Relaxed structures from a DFT study of Y on C's site in C (Fd-3m)

They can include metastable forms and reference structures, such as a clean host or a free molecule. Learned potentials proposed many of the starting structures, and made any amorphous part.

A periodic cell (C255Y, net moment 1 μB), relaxed in HSE06:
256
Lattice="-7.0907 7.0907 7.0907 7.0907 -7.0907 7.0907 7.0907 7.0907 -7.0907" pbc="T T T"
C 6.208 6.205 -6.202
C 7.092 5.317 -5.317
C 5.323 7.095 -5.317
C 6.207 4.432 -4.432
C 4.443 6.215 -4.434
C 3.555 3.55 -3.549
C 5.321 5.319 -3.549
C 2.666 2.661 -2.658
C 9.737 2.662 -2.651
C 4.434 4.427 -2.667
C 7.974 4.434 -2.659
C 6.204 6.203 -2.663
C 4.43 7.977 -2.663
C 2.661 9.747 -2.659
C 5.318 3.529 -1.788
C 8.856 3.548 -1.768
C 3.536 5.309 -1.789
C 7.087 5.315 -1.777
C 5.313 7.085 -1.784
C 3.542 8.859 -1.777
C 1.776 10.629 -1.768
C 10.599 1.767 -1.736
C 2.679 0.881 -0.866
C 6.204 0.886 -0.887
C 9.729 0.891 -0.866
C 4.431 2.649 -0.892
C 0.884 2.657 -0.881
C 7.973 2.658 -0.883
C 2.651 4.424 -0.892
C 6.2 4.402 -0.914
C 4.415 6.187 -0.916
C 2.63 7.972 -0.914
C 0.885 9.745 -0.883
C 5.301 5.259 -0.055
C 3.486 7.074 -0.055
C 0.002 -0.003 0.005
C 3.556 -0.001 0.011
C 7.09 0.003 -0.001
C 10.635 0.006 0.005
C 1.773 1.766 0.005
C 5.318 1.768 -0.001
C 8.852 1.773 0.011
C 3.533 3.525 -0.008
C 7.086 3.54 -0.003
C 1.753 5.306 -0.008
C 1.767 8.859 -0.003
C 0 10.624 0.011
C 6.156 6.13 0.831
C 4.357 7.929 0.831
C 2.663 -0.889 0.891
C 6.206 -0.882 0.885
C 9.758 -0.874 0.886
C 0.885 0.882 0.889
C 4.436 0.883 0.891
C 7.972 0.889 0.891
C 11.523 0.89 0.889
C 2.65 2.646 0.886
C 6.202 2.654 0.885
C 9.745 2.661 0.891
C 0.874 4.423 0.886
C 4.409 4.396 0.874
C 7.972 4.432 0.888
C -0.89 6.209 0.891
C 2.623 6.182 0.874
C 0.881 7.975 0.885
C -0.884 9.744 0.891
C 2.659 9.744 0.888
C 0.888 11.517 0.891
C 4.98 6.753 1.504
C 3.546 -1.772 1.776
C 7.097 -1.761 1.769
C 10.658 -1.751 1.772
C 1.773 -0.002 1.774
C 5.32 0.001 1.774
C 8.864 0.005 1.773
C -0.005 1.767 1.774
C 3.544 1.767 1.773
C 7.088 1.771 1.774
C 10.635 1.774 1.774
C -1.775 3.545 1.774
C 1.75 3.523 1.772
C 5.311 3.533 1.769
C 8.862 3.544 1.776
C 3.474 5.247 1.772
C -0.006 5.316 1.773
C 7.076 5.307 1.78
C -1.772 7.093 1.774
C 1.76 7.083 1.769
C 3.534 8.849 1.78
C -0.002 8.861 1.774
C -1.767 10.637 1.773
C 1.771 10.635 1.776
C 4.347 6.119 2.649
C 2.645 -2.645 2.663
C 6.211 -2.648 2.661
C 9.788 -2.62 2.657
C 0.883 -0.884 2.66
C 4.433 -0.886 2.66
C 7.979 -0.88 2.657
C -0.887 0.886 2.658
C 2.658 0.883 2.658
C 6.204 0.886 2.658
C 9.75 0.889 2.658
C 0.875 2.647 2.657
C -2.657 2.656 2.66
C 4.429 2.652 2.657
C 7.976 2.658 2.66
C -0.89 4.431 2.658
C 2.62 4.392 2.657
C 6.197 4.42 2.661
C -2.658 6.205 2.66
C 0.879 6.202 2.657
C -0.887 7.977 2.658
C 2.648 7.969 2.661
C 0.885 9.748 2.66
C -2.652 9.752 2.657
C 3.517 -3.518 3.546
C 7.096 -3.529 3.547
C 1.765 -1.765 3.545
C 5.317 -1.767 3.548
C 8.868 -1.763 3.542
C -0.001 0.001 3.543
C 3.546 0 3.544
C 7.088 0.002 3.542
C 10.637 0.003 3.542
C -1.772 1.771 3.543
C 1.771 1.769 3.542
C 5.32 1.77 3.542
C 8.862 1.772 3.544
C -3.538 3.537 3.545
C -0.004 3.544 3.542
C 3.54 3.535 3.542
C 7.091 3.539 3.548
C -1.773 5.318 3.544
C 1.762 5.312 3.542
C 5.312 5.301 3.547
C -3.54 7.09 3.548
C -0.003 7.093 3.542
C 3.528 7.085 3.547
C -1.77 8.86 3.542
C 1.766 8.864 3.548
C 0 10.635 3.544
C 7.979 -2.652 4.433
C 4.428 -2.647 4.44
C 2.656 -0.884 4.431
C 6.203 -0.884 4.431
C 9.745 -0.884 4.424
C 0.887 0.886 4.427
C 4.439 0.886 4.424
C 7.969 0.886 4.424
C -0.887 2.66 4.427
C 2.663 2.656 4.424
C 6.205 2.656 4.431
C -2.657 4.429 4.431
C 0.883 4.436 4.424
C 4.429 4.424 4.433
C 7.98 4.419 4.44
C -4.42 6.201 4.44
C -0.887 6.211 4.424
C 2.651 6.202 4.433
C -2.656 7.976 4.431
C 0.883 7.978 4.431
C -0.887 9.742 4.424
C 6.189 -4.397 4.477
C 6.219 6.169 4.477
C 4.396 7.991 4.477
C 7.092 -5.317 5.331
C 8.86 -3.549 5.316
C 3.542 -1.766 5.322
C 7.086 -1.768 5.32
C 1.775 0.003 5.314
C 5.319 0.001 5.317
C 8.847 0 5.302
C 0.005 1.777 5.307
C 3.561 1.772 5.302
C 7.089 1.771 5.317
C -1.769 3.548 5.314
C 5.322 3.54 5.32
C 1.781 3.554 5.302
C -3.539 5.314 5.322
C 0 5.334 5.302
C 3.548 5.321 5.316
C -1.771 7.091 5.317
C 1.767 7.095 5.32
C 5.316 7.089 5.331
C -3.54 8.859 5.32
C -0.002 8.862 5.317
C 5.323 -3.509 5.355
C 7.085 5.281 5.355
C -5.282 7.095 5.355
C 6.204 -6.205 6.211
C 4.425 -4.425 6.219
C 2.655 -2.656 6.208
C 6.199 -2.639 6.225
C 0.884 -0.885 6.206
C 4.432 -0.883 6.207
C 7.967 -0.887 6.199
C -0.887 0.886 6.19
C 2.688 0.89 6.177
C 6.204 0.886 6.203
C -2.658 2.657 6.206
C 0.903 2.675 6.175
C 4.441 2.659 6.199
C -4.428 4.428 6.208
C 2.666 4.439 6.199
C 6.209 4.411 6.225
C -0.882 4.46 6.177
C -6.198 6.197 6.219
C -2.655 6.205 6.207
C 0.886 6.214 6.199
C 4.433 6.206 6.21
C 1.831 1.789 7.035
C 0.016 3.604 7.035
C 5.315 -5.316 7.096
C 3.54 -3.541 7.099
C 7.084 -3.545 7.096
C 1.768 -1.768 7.096
C 5.317 -1.762 7.102
C -0.011 0.011 7.08
C 3.55 0.004 7.088
C 7.087 0 7.09
C -1.762 1.761 7.08
C 5.322 1.772 7.09
C -3.541 3.54 7.096
C 3.565 3.557 7.083
C -5.314 5.313 7.099
C -1.769 5.323 7.088
C 1.784 5.337 7.083
C 5.324 5.317 7.096
C 0.96 0.934 7.921
C -0.839 2.733 7.921
C 6.2 -4.433 7.979
C 4.429 -2.655 7.981
C 2.658 -0.882 7.979
C 4.436 0.888 7.976
C 2.694 2.681 7.965
C -2.654 4.431 7.979
C 4.444 4.44 7.977
C 0.908 4.467 7.965
C 0.337 2.11 8.595
C 3.546 -1.772 8.867
C 1.783 0.014 8.871
C 3.557 1.779 8.859
C -1.759 3.556 8.871
C 1.843 3.616 8.863
Y -0.887 0.886 9.454
C 0.971 2.743 9.739
C 2.673 -2.673 9.754
C 0.911 -0.912 9.786
C 2.67 0.893 9.752
C -2.685 2.684 9.786
C 1.8 -1.801 10.637
C 1.789 1.778 10.637
C 0.16 -0.161 10.842
C -1.933 1.933 10.842
C 0.921 0.871 11.568

A periodic cell (C255Y, charge -1), relaxed in HSE06:
256
Lattice="-7.0907 7.0907 7.0907 7.0907 -7.0907 7.0907 7.0907 7.0907 -7.0907" pbc="T T T"
C 8.012 6.15 -4.378
C 6.15 8.012 -4.378
C 5.322 5.322 -3.55
C 8.863 5.269 -3.497
C 5.269 8.863 -3.497
C 4.437 4.437 -2.665
C 6.207 6.207 -2.658
C 7.982 4.404 -2.632
C 4.404 7.982 -2.632
C 7.093 1.772 -1.773
C 8.863 3.53 -1.758
C 5.33 3.552 -1.78
C 3.552 5.33 -1.78
C 7.095 5.316 -1.768
C 1.772 7.093 -1.773
C 5.316 7.095 -1.768
C 3.53 8.863 -1.758
C 6.207 0.888 -0.887
C 4.454 2.67 -0.898
C 7.979 2.651 -0.879
C 11.521 2.656 -0.884
C 6.211 4.437 -0.887
C 9.75 4.426 -0.88
C 2.67 4.454 -0.898
C 0.888 6.207 -0.887
C 4.437 6.211 -0.887
C 2.651 7.979 -0.879
C 4.426 9.749 -0.88
C 2.656 11.521 -0.884
C 2.027 2.027 -0.255
C 3.555 0.005 0.005
C 7.092 0.003 0.003
C 5.326 1.776 -0.004
C 8.862 1.769 0.003
C 12.399 1.767 0.005
C 7.093 3.545 0
C 10.631 3.547 0.004
C 0.005 3.554 0.005
C 3.594 3.594 -0.001
C 1.776 5.326 -0.004
C 5.333 5.333 0
C 0.003 7.092 0.003
C 3.545 7.093 0
C 1.769 8.861 0.003
C 3.547 10.631 0.004
C 1.767 12.399 0.005
C 6.207 -0.887 0.888
Y 0.886 0.886 0.886
C 4.44 0.886 0.886
C 7.977 0.886 0.886
C 11.514 0.886 0.886
C 2.713 2.713 0.85
C 6.207 2.659 0.884
C 9.746 2.659 0.888
C 0.886 4.44 0.886
C 7.977 4.431 0.886
C 4.459 4.459 0.881
C -0.887 6.207 0.888
C 2.659 6.207 0.884
C 6.212 6.211 0.884
C 0.886 7.977 0.886
C 4.432 7.977 0.886
C 2.659 9.746 0.888
C 0.886 11.514 0.886
C 7.093 -1.773 1.772
C 5.326 -0.004 1.776
C 8.862 0.003 1.769
C 12.399 0.005 1.767
C 3.555 1.767 1.767
C 7.092 1.769 1.769
C 10.628 1.776 1.776
C 5.323 3.547 1.768
C 8.861 3.545 1.772
C 1.767 3.554 1.767
C -0.004 5.326 1.776
C 3.547 5.323 1.768
C 7.091 5.318 1.77
C -1.773 7.093 1.772
C 1.769 7.092 1.769
C 5.318 7.091 1.77
C 0.003 8.861 1.769
C 3.545 8.861 1.772
C 1.776 10.628 1.776
C 0.005 12.399 1.767
C 2.027 -0.255 2.027
C -0.255 2.027 2.027
C 4.454 -0.898 2.67
C 7.979 -0.879 2.651
C 11.521 -0.884 2.656
C 2.713 0.851 2.713
C 6.207 0.884 2.659
C 9.746 0.888 2.659
C 0.851 2.713 2.713
C 4.433 2.656 2.656
C 7.975 2.651 2.651
C 11.499 2.67 2.67
C 2.656 4.433 2.656
C 6.204 4.426 2.652
C 9.743 4.437 2.659
C -0.898 4.454 2.67
C 0.884 6.207 2.659
C 4.426 6.204 2.652
C 7.975 6.204 2.655
C -0.879 7.979 2.651
C 2.651 7.975 2.651
C 6.204 7.975 2.655
C 0.888 9.746 2.659
C 4.437 9.743 2.659
C -0.884 11.521 2.656
C 2.67 11.499 2.67
C 8.863 -1.757 3.53
C 7.093 0.001 3.545
C 10.631 0.004 3.547
C 5.323 1.768 3.547
C 8.861 1.772 3.545
C 3.541 3.541 3.541
C 7.091 3.53 3.53
C 1.768 5.323 3.547
C 5.311 5.311 3.533
C 8.859 5.316 3.54
C 0.001 7.093 3.545
C 3.53 7.091 3.53
C 7.087 7.087 3.537
C -1.757 8.863 3.53
C 1.772 8.861 3.545
C 5.316 8.859 3.54
C 0.004 10.631 3.547
C 5.33 -1.779 3.552
C 0.005 0.005 3.554
C 3.594 0 3.594
C 1.767 1.767 3.554
C 0 3.594 3.594
C 10.624 3.552 3.552
C -1.779 5.33 3.552
C 3.552 10.623 3.552
C 4.437 -2.665 4.437
C 7.982 -2.632 4.404
C 6.211 -0.887 4.437
C 9.749 -0.88 4.426
C 0.886 0.886 4.44
C 7.977 0.886 4.431
C 2.656 2.656 4.432
C 6.204 2.652 4.426
C 9.743 2.659 4.437
C -2.665 4.437 4.437
C 4.426 4.426 4.426
C 7.972 4.404 4.404
C -0.886 6.211 4.437
C 2.652 6.204 4.426
C 6.193 6.193 4.408
C -2.632 7.982 4.404
C 0.886 7.977 4.431
C 4.404 7.972 4.404
C -0.88 9.749 4.426
C 2.659 9.743 4.437
C 2.67 -0.898 4.454
C 4.459 0.881 4.459
C -0.898 2.67 4.454
C 0.881 4.459 4.459
C 5.322 -3.55 5.322
C 8.863 -3.497 5.269
C 3.552 -1.779 5.33
C 7.095 -1.768 5.315
C 1.776 -0.004 5.326
C 5.333 0 5.333
C -0.004 1.776 5.326
C 3.547 1.768 5.323
C 7.091 1.77 5.318
C 1.768 3.547 5.323
C 5.311 3.533 5.311
C 8.859 3.54 5.315
C -1.779 3.552 5.33
C -3.55 5.322 5.322
C 0 5.333 5.333
C 3.533 5.311 5.311
C 7.09 5.269 5.269
C -1.768 7.095 5.315
C 1.77 7.091 5.318
C 5.269 7.09 5.269
C -3.496 8.863 5.269
C 3.54 8.859 5.315
C 8.012 -4.378 6.15
C 6.207 -2.658 6.207
C 0.888 -0.887 6.207
C 4.437 -0.887 6.211
C -0.887 0.888 6.207
C 2.659 0.884 6.207
C 6.212 0.884 6.211
C 0.884 2.659 6.207
C 4.426 2.652 6.204
C 7.975 2.656 6.204
C -0.886 4.437 6.211
C 2.652 4.426 6.204
C 6.193 4.409 6.193
C -2.658 6.207 6.207
C 0.884 6.211 6.211
C 4.409 6.193 6.193
C 7.941 6.15 6.15
C 6.15 7.941 6.15
C -4.378 8.012 6.15
C 2.656 7.975 6.204
C 6.836 6.836 6.836
C 1.772 -1.773 7.093
C 5.316 -1.768 7.095
C 0.003 0.003 7.092
C 3.545 0.001 7.093
C -1.773 1.772 7.093
C 1.769 1.769 7.092
C 5.318 1.77 7.091
C 0.001 3.545 7.093
C 3.53 3.53 7.091
C 7.087 3.537 7.087
C -1.768 5.316 7.095
C 1.77 5.318 7.091
C 5.269 5.269 7.09
C 3.537 7.087 7.087
C 6.15 6.15 7.941
C 6.15 -4.378 8.012
C 4.404 -2.632 7.982
C 2.651 -0.879 7.978
C 0.886 0.886 7.977
C 4.432 0.886 7.977
C -0.879 2.651 7.978
C 2.651 2.651 7.975
C 6.204 2.656 7.975
C -2.632 4.404 7.982
C 0.886 4.431 7.977
C 4.404 4.404 7.972
C -4.378 6.15 8.012
C 2.656 6.204 7.975
C 5.269 -3.497 8.863
C 3.53 -1.757 8.863
C 1.769 0.003 8.861
C 0.003 1.769 8.861
C 3.545 1.772 8.861
C -1.757 3.53 8.863
C 1.772 3.545 8.861
C 5.316 3.54 8.859
C -3.496 5.269 8.863
C 3.54 5.316 8.859
C 4.426 -0.88 9.749
C 2.659 0.888 9.746
C 0.888 2.659 9.746
C 4.437 2.659 9.742
C -0.88 4.426 9.749
C 2.659 4.437 9.742
C 3.547 0.004 10.631
C 1.776 1.776 10.628
C 0.004 3.547 10.631
C 3.552 3.552 10.623
C 2.656 -0.884 11.521
C 0.886 0.886 11.513
C -0.884 2.656 11.521
C 2.67 2.67 11.499
C 1.767 0.005 12.399
C 0.005 1.767 12.399

A periodic cell (C255Y, charge +1), relaxed in DD-r2SCAN (17.3% exact exchange):
256
Lattice="-7.0916 7.0916 7.0916 7.0916 -7.0916 7.0916 7.0916 7.0916 -7.0916" pbc="T T T"
C 7.092 7.089 -7.085
C 6.199 6.202 -6.2
C 7.081 5.324 -5.319
C 5.317 7.091 -5.315
C 9.69 4.489 -4.453
C 6.2 4.432 -4.432
C 4.432 6.205 -4.43
C 7.962 6.219 -4.433
C 10.564 3.599 -3.582
C 3.551 3.546 -3.544
C 7.085 3.546 -3.547
C 5.318 5.319 -3.546
C 8.836 5.344 -3.548
C 3.552 7.097 -3.546
C 7.084 7.097 -3.545
C 2.673 2.662 -2.653
C 4.436 4.432 -2.659
C 7.971 4.434 -2.663
C 2.674 6.219 -2.658
C 6.204 6.205 -2.661
C 4.434 7.98 -2.662
C 3.553 1.774 -1.771
C 5.321 3.54 -1.777
C 8.862 3.544 -1.776
C 1.81 3.559 -1.751
C 3.555 5.324 -1.772
C 7.09 5.315 -1.776
C 1.778 7.099 -1.775
C 5.319 7.091 -1.776
C 3.543 8.865 -1.78
C 2.668 0.889 -0.883
C 6.204 0.886 -0.887
C 9.721 0.883 -0.857
C 13.296 0.882 -0.868
C 4.437 2.658 -0.885
C 7.975 2.654 -0.886
C 2.68 4.441 -0.874
C 6.205 4.42 -0.897
C 9.754 4.427 -0.89
C 0.896 6.222 -0.876
C 4.437 6.202 -0.891
C 7.981 6.2 -0.893
C 2.656 7.981 -0.895
C 6.207 7.974 -0.894
C 4.426 9.754 -0.9
C 2.647 11.532 -0.907
C 0.953 2.667 -0.819
C 3.547 0.007 -0.005
C 7.089 0 0.002
C 10.633 -0.01 0.013
C 1.806 1.773 0.034
C 5.321 1.773 0
C 8.85 1.768 0.014
C 3.557 3.545 0.008
C 7.093 3.54 -0.004
C 0.021 3.559 0.038
C 1.78 5.324 0.008
C 5.323 5.298 -0.019
C 8.867 5.314 -0.003
C -0.003 7.099 0.006
C 3.544 7.089 -0.007
C 7.095 7.082 -0.013
C 1.738 8.864 -0.034
C 5.312 8.861 -0.013
C 3.524 10.65 -0.038
C 1.764 12.416 -0.008
C 2.591 9.758 0.819
C 2.648 -0.869 0.876
C 6.201 -0.882 0.884
C 9.747 -0.892 0.894
C 0.889 0.889 0.896
C 4.434 0.89 0.887
C 7.97 0.886 0.894
C 11.521 0.882 0.894
C -0.881 2.662 0.9
C 2.678 2.66 0.906
C 6.206 2.657 0.886
C 9.75 2.654 0.889
C 0.898 4.441 0.907
C 4.438 4.426 0.886
C 7.982 4.423 0.882
C -0.886 6.219 0.902
C 2.663 6.206 0.89
C 6.202 6.167 0.851
C 0.877 7.981 0.884
C 4.432 7.974 0.869
C 0.865 11.532 0.875
C 5.333 7.043 1.738
C 3.469 8.863 1.697
C 7.091 -1.772 1.773
C 10.638 -1.777 1.777
C 3.528 -1.741 1.756
C 1.767 0.007 1.775
C 5.318 0.005 1.771
C 8.862 0 1.775
C 0.001 1.774 1.781
C 3.554 1.774 1.782
C 7.089 1.771 1.776
C 10.638 1.771 1.775
C -1.772 3.546 1.779
C 1.78 3.545 1.785
C 5.322 3.542 1.774
C 8.868 3.54 1.771
C 0 5.324 1.783
C 3.547 5.311 1.775
C 7.098 5.302 1.766
C -1.774 7.097 1.78
C 1.766 7.089 1.772
C -0.008 8.865 1.771
C -1.777 10.632 1.778
C 1.734 10.65 1.752
C 4.079 10.039 2.307
C 6.359 7.777 2.505
C 9.757 -2.658 2.663
C 6.194 -2.643 2.67
C 4.426 -0.873 2.654
C 7.98 -0.882 2.663
C -0.89 0.888 2.662
C 2.659 0.89 2.662
C 6.204 0.889 2.66
C 9.751 0.886 2.66
C -2.658 2.657 2.661
C 0.887 2.658 2.665
C 4.436 2.658 2.664
C 7.978 2.657 2.658
C -0.887 4.432 2.664
C 2.658 4.426 2.666
C 6.207 4.424 2.657
C 9.761 4.42 2.659
C -2.658 6.205 2.66
C 0.881 6.202 2.665
C 4.43 6.188 2.658
C 8.013 6.167 2.662
C -0.89 7.98 2.662
C 2.641 7.974 2.659
C -2.658 9.748 2.662
C 0.872 9.754 2.653
C 5.318 -1.755 3.546
C 8.891 -1.748 3.548
C 3.544 0.005 3.546
C 7.093 0.005 3.546
C -1.773 1.773 3.546
C 1.772 1.773 3.549
C 5.318 1.773 3.546
C 8.864 1.773 3.543
C -3.542 3.54 3.543
C -0.005 3.54 3.549
C 3.546 3.542 3.549
C 7.091 3.542 3.543
C -1.773 5.319 3.546
C 5.318 5.308 3.546
C 8.883 5.298 3.541
C 7.126 7.043 3.531
C -3.543 7.091 3.545
C -0.004 7.091 3.547
C -1.773 8.864 3.546
C 1.759 8.861 3.54
C 7.164 -3.492 3.582
C 1.753 5.298 3.551
C 3.51 7.043 3.561
C 4.442 -2.643 4.422
C 2.656 -0.882 4.429
C 6.21 -0.873 4.438
C 0.885 0.886 4.432
C 4.433 0.889 4.432
C 7.978 0.89 4.43
C -0.889 2.657 4.431
C 2.658 2.657 4.434
C 6.201 2.658 4.429
C 9.749 2.658 4.427
C -2.66 4.432 4.428
C 0.875 4.42 4.433
C 4.429 4.424 4.435
C 7.978 4.426 4.426
C -4.428 6.202 4.427
C -0.889 6.205 4.432
C 2.623 6.167 4.43
C 6.206 6.188 4.434
C -2.657 7.98 4.43
C 0.878 7.974 4.434
C -0.889 9.748 4.43
C 2.644 9.741 4.421
C 8.038 -2.603 4.453
C 4.278 7.777 4.587
C 6.558 -4.144 4.786
C 3.545 -1.772 5.319
C 7.109 -1.741 5.337
C 1.774 0 5.317
C 5.318 0.005 5.321
C -0.001 1.771 5.317
C 3.548 1.771 5.316
C 7.082 1.774 5.31
C -1.775 3.546 5.313
C 1.768 3.54 5.321
C 5.315 3.542 5.319
C 8.856 3.545 5.307
C -3.547 5.324 5.309
C -0.004 5.315 5.318
C 3.538 5.302 5.326
C 7.09 5.311 5.317
C -5.312 7.089 5.32
C -1.773 7.097 5.312
C 1.759 7.082 5.323
C 3.518 8.828 5.346
C -0.002 8.863 5.318
C 7.167 -5.32 5.395
C 5.354 -3.492 5.391
C 5.303 7.043 5.354
C 4.443 -4.442 6.22
C 4.435 -0.882 6.208
C 2.667 0.886 6.198
C 6.202 0.89 6.205
C 0.886 2.654 6.203
C 4.43 2.657 6.206
C 7.958 2.66 6.186
C -0.891 4.434 6.199
C 2.654 4.423 6.21
C 6.198 4.426 6.206
C -2.661 6.219 6.19
C 0.879 6.2 6.209
C 4.435 6.167 6.241
C 7.974 6.206 6.202
C 6.225 -2.603 6.266
C 5.324 -5.322 7.105
C 3.548 -3.548 7.093
C 5.32 -1.748 7.119
C 3.547 0 7.09
C 1.786 1.768 7.078
C 5.315 1.773 7.092
C -0.004 3.544 7.09
C 3.544 3.54 7.096
C 7.079 3.545 7.084
C -1.776 5.344 7.064
C 1.769 5.314 7.095
C 5.313 5.298 7.111
C 0.915 0.883 7.949
C -2.681 4.489 7.918
C 4.435 -2.658 7.984
C 2.666 -0.892 7.975
C 4.432 0.886 7.979
C -0.898 2.65 7.964
C 2.661 2.654 7.978
C 6.199 2.658 7.977
C 0.882 4.427 7.982
C 4.431 4.42 7.989
C 0.026 1.736 8.838
C -1.81 3.599 8.792
C 3.549 -1.777 8.866
C 1.785 -0.01 8.861
C 3.547 1.771 8.866
C 1.774 3.544 8.868
C 2.666 0.882 9.749
C 0.901 2.65 9.762
C 1.786 1.77 10.644
Y -1.774 2.065 10.638
C 0.904 0.882 11.524
